Relaxed structures: La5As4Bi

One point defect at a time was put into La5As4Bi: La vacancy (site 1 of 3); La vacancy (site 2 of 3). The perfect cell has 40 atoms. Its lattice was held, and the atoms relaxed.

A neutral La vacancy (site 1 of 3) in La5As4Bi (R-3m), 40-atom cell, relaxed in r2SCAN:
{"group": "R-3m", "cell": {"a": 8.869, "c": 54.769}, "sites": [["As", "6c", 0, 0, 0.0971], ["As", "6c", 0, 0, 0.301], ["As", "18h", 0.0026, 0.5013, 0.9024], ["As", "18h", 0.0115, 0.5058, 0.2999], ["Bi", "3b", 0, 0, 0.5], ["Bi", "9d", 0, 0.5, 0.5], ["La", "6c", 0, 0, 0.2057], ["La", "6c", 0, 0, 0.3977], ["La", "9e", 0, 0.5, 0], ["La", "18h", 0, 0.5, 0.7944], ["La", "18h", 0.0057, 0.5028, 0.6042]]}

A neutral La vacancy (site 1 of 3) in La5As4Bi (R-3m), 40-atom cell, relaxed in PBEsol:
{"group": "R-3m", "cell": {"a": 8.715, "c": 54.232}, "sites": [["As", "6c", 0, 0, 0.0969], ["As", "6c", 0, 0, 0.3011], ["As", "18h", 0.0026, 0.5013, 0.9026], ["As", "18h", 0.01, 0.505, 0.3001], ["Bi", "3b", 0, 0, 0.5], ["Bi", "9d", 0, 0.5, 0.5], ["La", "6c", 0, 0, 0.2057], ["La", "6c", 0, 0, 0.3976], ["La", "9e", 0, 0.5, 0], ["La", "18h", 0, 0.5, 0.7944], ["La", "18h", 0.0047, 0.5024, 0.604]]}

A neutral La vacancy (site 2 of 3) in La5As4Bi (R-3m), 40-atom cell, relaxed in r2SCAN:
{"group": "R3m", "cell": {"a": 8.869, "c": 54.769}, "sites": [["As", "3a", 0, 0, 0.0966], ["As", "3a", 0, 0, 0.3009], ["As", "3a", 0, 0, 0.6989], ["As", "3a", 0, 0, 0.9026], ["As", "9b", 0.1675, 0.3351, 0.0326], ["As", "9b", 0.1681, 0.3363, 0.4304], ["As", "9b", 0.1686, 0.3372, 0.6349], ["As", "9b", 0.1726, 0.3451, 0.2375], ["Bi", "3a", 0, 0, 0.4996], ["Bi", "9b", 0.174, 0.3481, 0.8347], ["La", "3a", 0, 0, 0.3969], ["La", "3a", 0, 0, 0.6027], ["La", "3a", 0, 0, 0.7946], ["La", "3a", 0, 0, 0.999], ["La", "9b", 0.0001, 0.5001, 0.7945], ["La", "9b", 0.0057, 0.5028, 0.2061], ["La", "9b", 0.1669, 0.3337, 0.3325], ["La", "9b", 0.1669, 0.3337, 0.7301], ["La", "9b", 0.1696, 0.3392, 0.9343]]}

A neutral La vacancy (site 2 of 3) in La5As4Bi (R-3m), 40-atom cell, relaxed in PBEsol:
{"group": "R3m", "cell": {"a": 8.715, "c": 54.232}, "sites": [["As", "3a", 0, 0, 0.0961], ["As", "3a", 0, 0, 0.3006], ["As", "3a", 0, 0, 0.6985], ["As", "3a", 0, 0, 0.9025], ["As", "9b", 0.1678, 0.3356, 0.0325], ["As", "9b", 0.1686, 0.3373, 0.6347], ["As", "9b", 0.1698, 0.3395, 0.4306], ["As", "9b", 0.1718, 0.3437, 0.2372], ["Bi", "3a", 0, 0, 0.4993], ["Bi", "9b", 0.1838, 0.3675, 0.8357], ["La", "3a", 0, 0, 0.397], ["La", "3a", 0, 0, 0.6025], ["La", "3a", 0, 0, 0.796], ["La", "3a", 0, 0, 0.9992], ["La", "9b", 0.0001, 0.5001, 0.7939], ["La", "9b", 0.0005, 0.5002, 0.3968], ["La", "9b", 0.0047, 0.5023, 0.2059], ["La", "9b", 0.1667, 0.3335, 0.3326], ["La", "9b", 0.1691, 0.3381, 0.9345]]}
